Relaxed structures from a DFT study of InMe3 adsorbed on bare NiSi(010), in the setting Pnma, whose b is the shortest axis

They can include metastable forms and reference structures, such as a clean host or a free molecule. Learned potentials proposed many of the starting structures, and made any amorphous part.

A slab (C3H9InNi40Si40), relaxed in vdW-DF2 with the first 32 atoms held:
93
Lattice="10.5823 0 0 0 11.5342 0 0 0 29.1088" pbc="T T F"
Si 4.347 0.486 5.198
Si 9.638 0.486 5.198
Si 1.701 2.396 5.198
Si 6.992 2.396 5.198
Ni 5.248 3.97 5.198
Ni 10.54 3.97 5.198
Ni 2.602 4.68 5.198
Ni 7.894 4.68 5.198
Si 4.347 6.254 5.198
Si 9.638 6.254 5.198
Si 1.701 8.164 5.198
Si 6.992 8.164 5.198
Ni 5.248 9.738 5.198
Ni 10.54 9.738 5.198
Ni 2.602 10.447 5.198
Ni 7.894 10.447 5.198
Ni 2.688 1.087 6.938
Ni 7.98 1.087 6.938
Ni 0.043 1.796 6.938
Ni 5.334 1.796 6.938
Si 3.59 3.37 6.938
Si 8.881 3.37 6.938
Si 0.944 5.28 6.938
Si 6.236 5.28 6.938
Ni 2.688 6.854 6.938
Ni 7.98 6.854 6.938
Ni 0.043 7.564 6.938
Ni 5.334 7.564 6.938
Si 3.59 9.138 6.938
Si 8.881 9.138 6.938
Si 0.944 11.048 6.938
Si 6.236 11.048 6.938
Si 4.318 6.202 8.61
Si 9.601 6.195 8.607
Si 1.666 8.213 8.617
Si 6.957 8.203 8.621
Si 4.309 0.494 8.66
Si 9.596 0.495 8.655
Si 1.681 2.391 8.684
Si 6.968 2.375 8.691
Ni 5.252 3.968 8.653
Ni 10.546 3.983 8.686
Ni 2.607 4.635 8.658
Ni 7.893 4.625 8.658
Ni 5.252 9.793 8.684
Ni 10.537 9.802 8.708
Ni 2.606 10.445 8.661
Ni 7.893 10.44 8.66
Si 6.235 5.339 10.334
Ni 2.667 6.891 10.305
Ni 7.949 6.877 10.315
Ni 0.019 7.505 10.274
Ni 5.297 7.503 10.302
Si 8.857 9.027 10.308
Si 3.6 9.06 10.313
Ni 5.302 1.737 10.433
Ni 0.013 1.766 10.419
Si 3.629 3.343 10.41
Si 8.891 3.317 10.399
Si 0.953 5.365 10.367
Si 6.265 11.113 10.446
Si 0.938 11.161 10.431
Ni 7.985 1.118 10.51
Ni 2.683 1.161 10.499
Ni 5.205 9.706 11.819
Ni 10.499 9.671 11.807
Ni 2.57 10.377 11.821
Ni 5.233 4.059 11.898
Ni 10.486 4.083 11.879
Ni 2.593 4.737 11.89
Ni 7.837 4.683 11.865
Ni 7.874 10.286 11.905
Si 1.657 2.635 12.012
Si 6.947 2.565 12.041
Si 1.719 8.257 12.008
Si 4.367 6.204 12.081
Si 9.55 6.212 12.091
Si 6.876 8.148 12.094
Si 4.299 0.331 12.176
Si 9.599 0.308 12.164
In 9.162 8.29 13.856
C 4.517 0.94 13.988
C 9.855 0.956 13.959
H 4.198 1.977 14.114
H 9.561 2.003 14.061
H 0.32 0.858 14.26
H 5.56 0.857 14.305
H 3.91 0.301 14.636
H 9.246 0.354 14.64
C 9.23 8.965 15.997
H 10.089 9.625 16.113
H 8.306 9.501 16.207
H 9.324 8.098 16.647
